Relaxed structures: amorphous In39Ga29Zn19Sn13 oxide

A learned potential made each cell by melting and quenching, and DFT then relaxed it at 0 K.

A cell of the glass, with its volume free (Ga12In16O61Sn6Zn7), relaxed in r2SCAN+rVV10:
102
Lattice="10.8445 0 0 0 10.8445 0 0 0 10.8445" pbc="T T T"
In 3.434 10.655 0.217
Ga 5.985 4.451 0.337
O 5.371 9.795 0.276
O 9.778 6.199 0.762
O 2.668 1.632 0.853
O 6.947 2.673 0.911
Zn 8.828 3.785 0.858
In 0.67 1.896 1.089
O 4.335 4.198 1.15
O 7.463 5.093 1.188
Ga 0.487 7.079 1.264
O 1.787 5.811 1.442
Sn 7.891 7.034 1.397
O 0.05 10.684 1.389
O 5.761 7.287 1.739
O 8.377 8.975 1.674
Zn 6.751 10.134 1.66
O 10.056 2.926 2.044
O 3.126 9.795 2.1
O 5.24 1.024 2.23
In 3.82 2.612 2.344
O 8.114 0.566 2.533
O 0.021 8.184 2.674
Sn 9.57 10.118 2.842
In 6.934 2.16 3.084
O 1.922 2.959 3.195
Zn 1.926 4.947 3.194
Ga 4.421 10.53 3.227
O 8.286 6.692 3.311
In 1.661 9.28 3.436
O 5.943 9.523 3.526
Ga 10.184 3.713 3.694
O 0.036 5.424 3.667
In 5.132 7.455 3.761
O 5.138 3.075 4.052
O 0.347 10.744 4.138
O 8.317 3.491 4.173
O 3.351 5.67 4.269
Sn 9.926 7.158 4.299
O 3.293 8.541 4.485
O 3.552 0.634 4.558
Zn 7.709 5.297 4.578
O 5.935 5.749 4.59
O 9.049 9.18 4.675
In 1.722 1.699 4.986
O 10.705 2.586 5.042
O 7.098 1.087 5.199
O 0.701 8.03 5.168
Ga 4.679 4.603 5.264
In 6.949 9.738 5.473
In 2.472 6.927 5.717
In 5.098 1.826 5.848
O 9.051 6.18 5.839
O 5.541 8.196 5.76
In 8.868 2.053 5.855
O 3.172 3.059 6.107
Zn 3.424 9.812 6.096
In 10.714 9.781 6.252
O 1.162 5.453 6.447
O 1.754 0.071 6.56
O 5.866 3.686 6.675
O 5.054 10.745 6.67
O 4.039 5.688 6.948
O 9.719 0.587 7.137
Zn 10.493 6.414 7.132
Ga 5.138 7.309 7.299
O 7.876 9.465 7.326
O 3.017 8.162 7.364
O 9.057 3.295 7.495
Sn 2.216 4.219 7.524
In 7.699 4.749 7.717
O 6.756 6.517 7.774
O 0.128 8.25 7.778
O 0.962 2.705 7.866
Zn 5.014 4.417 8.388
Ga 8.486 0.043 8.494
In 1.985 0.949 8.482
Ga 5.239 10.435 8.5
O 9.276 6.044 8.65
In 8.239 7.914 8.648
O 5.318 8.597 8.696
O 6.688 0.612 8.9
Ga 10.195 2.518 8.884
Sn 1.781 8.011 9.031
O 3.291 3.892 9.137
O 3.927 0.704 9.177
O 1.336 5.902 9.26
O 6.6 3.74 9.419
O 9.252 9.634 9.604
O 1.839 9.968 9.641
O 8.797 1.57 9.666
O 0.405 1.159 9.912
Ga 7.071 2.028 10.02
Ga 10.452 5.57 9.974
O 5.111 5.802 10.07
O 10.267 3.782 10.282
O 3.233 7.609 10.442
O 7.274 7.574 10.422
Ga 10.832 10.055 10.449
Sn 5.264 7.807 10.622
O 0.474 8.164 10.642
In 3.079 5.388 10.703

A cell of the glass, with its volume free (Ga12In16O60Sn5Zn8), relaxed in r2SCAN+rVV10:
101
Lattice="10.755 0 0 0 10.755 0 0 0 10.755" pbc="T T T"
O 0.205 1.448 0.017
Ga 5.743 3.019 0.035
Ga 7.293 6.53 0.394
Ga 0.58 10.383 0.369
Ga 1.474 2.822 0.561
In 8.922 3.905 0.69
O 2.801 1.357 0.85
Sn 3.6 5.603 0.773
Zn 10.709 6.431 0.91
O 5.084 10.076 0.947
O 0.17 4.34 0.976
O 7.823 0.25 1.343
O 7.054 8.138 1.262
O 2.803 3.966 1.493
O 7.425 5.168 1.731
In 8.865 9.2 1.699
O 5.595 2.812 1.849
O 1.92 6.351 1.789
O 0.089 10.372 2.137
O 4.912 6.065 2.194
Zn 5.236 8.334 2.202
O 9.016 2.507 2.255
O 9.539 7.02 2.436
In 6.144 0.362 2.556
O 1.225 2.431 2.605
In 3.496 2.354 2.603
Ga 10.478 1.327 2.69
O 3.347 8.7 2.769
Ga 5.767 4.453 2.887
In 0.963 4.572 3.004
Ga 2.465 7.238 3.344
Ga 8.462 5.69 3.392
O 4.321 0.811 3.626
O 6.012 9.206 3.816
O 8.981 9.363 3.777
Zn 2.936 10.206 3.943
O 9.838 4.483 3.985
O 4.512 3.669 4.129
O 7.167 4.43 4.099
Sn 8.422 2.785 4.234
O 0.817 6.831 4.177
O 6.976 1.378 4.275
Ga 9.962 7.878 4.296
O 9.916 1.454 4.447
O 3.368 6.586 4.845
O 1.669 0.543 4.948
O 1.721 4.044 4.918
O 8.516 6.732 4.996
Zn 7.576 9.692 5.032
In 5.267 1.864 5.398
In 4.914 8.211 5.388
Ga 1.905 2.257 5.503
Zn 3.652 4.787 5.577
O 3.014 9.054 5.559
In 10.477 0.031 5.849
O 10.697 8.704 5.799
O 8.686 3.399 6.135
In 10.574 4.315 6.184
In 1.612 7.476 6.153
O 4.966 10.7 6.293
O 3.521 2.399 6.373
O 5.452 6.374 6.417
O 6.707 8.608 6.53
O 8.461 10.522 6.612
Sn 7.443 6.733 6.723
O 0.591 2.441 6.772
O 0.678 5.892 7.228
O 6.346 2.184 7.343
In 3.163 10.167 7.339
O 3.526 4.757 7.63
In 6.497 10.754 7.655
O 2.371 8.281 7.915
O 0.285 10.486 7.904
Sn 7.982 3.222 8.028
O 7.125 5.101 7.959
O 8.925 7.396 7.96
In 3.645 2.762 8.435
O 9.755 4.262 8.437
In 9.301 9.458 8.397
In 5.086 5.85 8.511
O 2.609 0.884 8.712
O 9.006 1.605 8.744
In 0.399 1.715 8.677
Zn 1.838 5.196 8.69
Ga 9.857 6.065 8.845
O 4.679 9.774 8.948
O 7.481 10.067 9.33
O 1.823 3.399 9.499
Ga 1.994 7.956 9.633
O 4.955 1.736 9.763
O 0.622 6.698 9.819
O 6.117 7.062 9.83
O 3.265 6.586 9.856
O 7.483 3.075 10.192
O 4.814 4.511 10.247
Zn 6.108 9 10.239
Sn 3.757 0.127 10.376
Zn 8.188 0.921 10.365
O 8.945 5.945 10.532
O 9.936 9.287 10.532
O 2.141 9.498 10.633

A cell of the glass, with its volume free (Ga12In16O62Sn6Zn8), relaxed in r2SCAN+rVV10:
104
Lattice="10.9639 0 0 0 10.9639 0 0 0 10.9639" pbc="T T T"
O 10.395 8.461 0.101
Sn 1.51 8.579 0.09
Sn 3.061 2.863 0.331
O 1.037 3.467 0.275
In 3.765 6.083 0.461
Sn 9.449 1.715 0.637
In 6.451 3.491 0.846
O 8.53 0.024 1.042
O 9.95 5.834 1.022
O 4.455 4.23 1.196
O 5.401 10.853 1.232
Zn 0.877 5.182 1.274
O 2.399 10.03 1.285
In 4.324 9.129 1.584
O 5.073 7.201 1.698
O 7.881 8.254 1.693
O 7.251 5.202 1.948
O 8.737 2.903 2.033
O 10.788 0.963 2.098
O 1.043 7.972 2.121
O 2.764 2.351 2.233
In 9.89 7.876 2.185
O 2.627 5.756 2.312
Ga 6.742 6.949 2.401
O 5.915 2.413 2.634
Sn 9.135 4.739 2.665
Zn 9.124 10.891 2.885
O 0.152 4.341 2.975
In 1.217 10.174 3.022
Sn 5.793 0.516 3.169
In 3.609 4.066 3.207
In 0.881 2.379 3.27
Ga 2.143 7.187 3.394
O 9.468 6.497 3.626
O 5.208 9.463 3.584
O 10.242 9.489 3.606
O 7.503 10.643 3.849
Zn 6.546 3.552 4.127
O 2.584 8.928 4.105
O 5.13 4.796 4.293
O 6.737 7.245 4.262
O 1.351 0.657 4.5
O 8.321 4.274 4.528
O 4.486 0.667 4.745
O 2.142 3.551 4.679
Ga 6.865 9.084 4.734
Zn 0.508 4.819 4.948
O 1.695 6.362 4.924
O 10.54 2.686 5.127
Ga 4.086 9.668 5.206
O 7.086 2.068 5.293
In 8.438 6.367 5.438
Zn 9.832 9.52 5.549
Ga 8.756 2.749 5.693
Ga 0.249 1.109 5.879
In 5.136 6.047 5.937
O 4.17 7.827 5.874
O 8.222 8.502 6.026
Zn 3.078 3.172 6.212
O 10.202 5.555 6.237
O 9.531 0.411 6.266
In 2.017 7.873 6.28
O 6.015 10.017 6.284
In 5.662 1.154 6.487
O 0.296 8.875 6.591
O 7.017 5.669 6.814
O 3.086 9.849 6.919
O 4.169 4.526 7.024
O 3.727 1.779 7.393
O 9.049 3.116 7.513
O 0.863 1.169 7.635
Ga 10.077 4.793 7.86
In 7.289 9.295 7.854
O 2.63 6.971 8.095
Zn 9.88 0.49 8.225
O 6.37 2.182 8.15
Sn 2.543 0.279 8.334
O 5.845 7.816 8.322
O 0.827 4.158 8.371
Zn 10.805 8.592 8.421
In 3.96 8.534 8.597
In 4.693 3.409 8.683
O 9.208 9.719 8.728
In 6.962 6.155 8.83
O 10.849 6.604 8.838
Ga 7.76 3.209 8.918
Ga 1.716 5.719 9.087
O 8.854 4.923 9.281
O 1.47 9.567 9.269
O 4.162 10.541 9.307
Ga 0.765 2.691 9.497
O 6.265 4.446 9.716
O 6.824 10.352 9.663
O 10.261 1.628 9.788
O 2.281 1.675 9.823
O 3.212 4.543 9.857
O 8.137 7.452 9.885
Ga 9.661 6.481 10.281
Ga 5.471 0.398 10.353
O 4.877 2.16 10.573
O 7.797 2.407 10.59
O 3.588 8.125 10.715
O 1.624 6.464 10.837
In 8.316 9.351 10.788
